Relaxed surfaces of Ta4GeSn2O13 (P1)

Miller indices refer to the conventional cell with roughly a = 7.5 Å, b = 7.5 Å, c = 7.5 Å, alpha = 59.5°, beta = 59.5°, gamma = 59.5°. A slab's termination, or an adsorbate's site, needn't be the most stable one. Unless it was free, the lattice is the bulk crystal's, which may come from another functional.

A (111) slab (2 Ge, 26 O, 4 Sn and 8 Ta atoms), relaxed in PBEsol with the first 17 atoms held:
40
Lattice="7.4414 0 0 -3.7129 6.4465 0 0 0 25.7737" pbc="T T F"
Ta -0.009 4.301 11.093
O 3.656 6.41 11.122
Sn 1.798 0.92 11.484
Sn 5.668 1.176 11.538
Ge 3.468 4.596 11.636
O -0.086 2.635 12.17
O 1.515 5.059 12.161
O -1.366 5.23 12.174
O 3.721 4.893 13.599
O 1.369 0.825 13.662
O 6.04 0.81 13.69
Ta 0.007 2.178 14.245
Ta -1.838 5.373 14.226
Ta 1.835 5.386 14.26
O 0.009 5.895 14.437
O -1.376 3.528 14.45
O 1.361 3.521 14.468
O -0.004 2.776 7.541
O 1.328 5.082 7.539
O -1.335 5.08 7.557
O 3.719 3.676 7.909
O 2.393 1.397 7.957
O 5.039 1.395 7.967
Ta -1.808 3.266 8.101
Ta 1.806 3.273 8.097
Ta 0 6.394 8.102
O -1.4 3.476 9.924
O 1.407 3.505 9.914
O -0.006 5.936 9.924
O -0.145 1.599 16.029
O 2.423 5.528 16.042
O -2.294 5.78 15.997
O 3.641 2.103 17.034
Ge 3.198 0.294 17.391
Sn 5.672 2.807 17.373
Sn 2.101 3.562 17.427
Ta -3.699 6.436 17.429
O 1.594 0.742 18.21
O 6.111 0.975 18.286
O 3.608 4.753 18.264

A (001) slab (2 Ge, 26 O, 4 Sn and 8 Ta atoms), relaxed in PBEsol with the first 15 atoms held:
40
Lattice="7.4471 0 0 -3.7163 6.5175 0 0 0 28.1261" pbc="T T F"
Ta 1.833 1.087 11.627
Ta 0.003 4.418 11.655
O -0.008 0.711 12.025
O 1.483 3.148 12.022
O -1.417 3.099 12.188
O -0.021 5.054 13.528
O 2.322 1.023 13.572
O 5.07 1.082 13.591
O 3.789 3.689 13.643
Ge 5.454 2.957 14.176
Sn 2.025 2.97 14.598
Ta 3.712 0.03 14.695
O 3.599 1.807 15.828
O -1.38 5.905 15.887
O 1.361 5.898 15.87
O 0.02 2.301 7.216
Ta -0.004 2.28 8.946
O 5.934 1.421 9.738
O 1.501 1.456 9.747
O -0.047 3.99 9.782
O 3.733 1.798 11.345
O -1.358 5.814 11.385
O 1.42 5.771 11.408
Sn 3.609 4.002 11.519
Ta 5.571 1.062 11.584
O 3.719 6.209 17.399
Ta 3.727 2.231 17.587
O 2.419 3.65 17.556
O 5.046 3.644 17.614
Sn -0.02 1.862 17.682
Ta -1.856 5.448 17.751
Ta 1.861 5.453 17.777
O -0.002 5.041 18.001
O 2.311 1.094 18.278
O 5.151 1.084 18.278
O 2.152 5.492 19.647
O -2.163 5.607 19.645
O 0.079 1.503 19.789
Ge 1.784 0.783 20.275
Sn 5.67 0.791 20.504

A (100) slab (2 Ge, 26 O, 4 Sn and 8 Ta atoms), relaxed in PBEsol with the first 17 atoms held:
40
Lattice="7.4393 0 0 -3.7104 6.5104 0 0 0 28.1306" pbc="T T F"
Sn 0.115 2.492 11.649
Ta -1.869 5.404 11.616
Ta 1.881 5.387 11.625
Ta 3.723 2.083 11.662
O 2.24 3.338 11.98
O 3.711 5.769 12.043
O 5.127 3.395 12.157
O 3.768 1.476 13.541
O 1.357 5.409 13.598
O -1.387 5.505 13.595
O 0.01 2.839 13.749
Sn -1.89 3.517 14.434
Ge 1.489 3.676 14.59
Ta -0.011 6.489 14.693
O 0.112 4.651 15.797
O 2.347 0.582 15.889
O 5.079 0.616 15.891
O 3.717 4.189 7.229
Ta 3.724 4.208 8.958
O 3.785 2.493 9.783
O 2.211 5.044 9.754
O -2.22 5.077 9.755
O 2.323 0.702 11.441
O 5.08 0.668 11.425
O -0.019 4.676 11.389
O -0.025 0.291 17.406
O 1.284 2.836 17.647
O -1.333 2.874 17.561
Ta 0.01 4.267 17.587
Sn 3.714 4.625 17.675
Ta 1.858 1.027 17.764
Ta 5.571 1.071 17.774
O 3.698 1.469 18.012
O -1.454 5.405 18.195
O 1.378 5.413 18.34
O 5.874 1.023 19.647
O 1.567 0.857 19.66
O 3.802 4.978 19.79
Ge -1.928 5.663 20.256
Sn 1.955 5.73 20.523

A (010) slab (2 Ge, 26 O, 4 Sn and 8 Ta atoms), relaxed in PBEsol with the first 17 atoms held:
40
Lattice="7.4414 0 0 -3.7043 6.5139 0 0 0 28.1732" pbc="T T F"
O -1.367 2.881 12.276
O 1.37 2.896 12.289
O -0.078 0.434 12.367
Ta 0.015 2.242 13.483
Sn 1.972 5.87 13.536
Sn -1.898 5.735 13.76
O 3.674 5.078 14.543
O 1.377 1.245 14.568
O 6.048 1.267 14.592
O -0.021 3.75 14.637
O -1.348 5.682 16.004
O 3.73 1.523 16.124
O 1.533 5.613 16.161
Ge 3.486 4.965 16.426
Ta 1.884 1.152 16.546
Ta 5.556 1.188 16.546
Ta 0.008 4.355 16.525
Sn 1.867 1.443 7.731
Sn 5.536 1.429 7.669
O 3.705 0.707 8.447
O 5.319 3.248 8.499
O 2.136 3.26 8.526
O 6.191 1.16 9.762
O 1.539 1.15 9.985
O 0.034 3.714 10.153
Ge 3.581 0.574 10.358
Ta -1.815 3.318 10.383
Ta 1.873 3.332 10.424
O -2.369 5.109 10.546
Ta 0.026 0.011 10.599
O 3.756 2.488 10.704
O 2.465 5.112 10.656
O 0.006 0.393 16.736
O 1.383 2.95 16.719
O -1.341 2.958 16.777
O 2.21 0.826 18.408
O 5.228 0.826 18.413
O 0.001 4.787 18.392
Ta 0.016 6.504 19.216
O 0.023 6.494 20.945
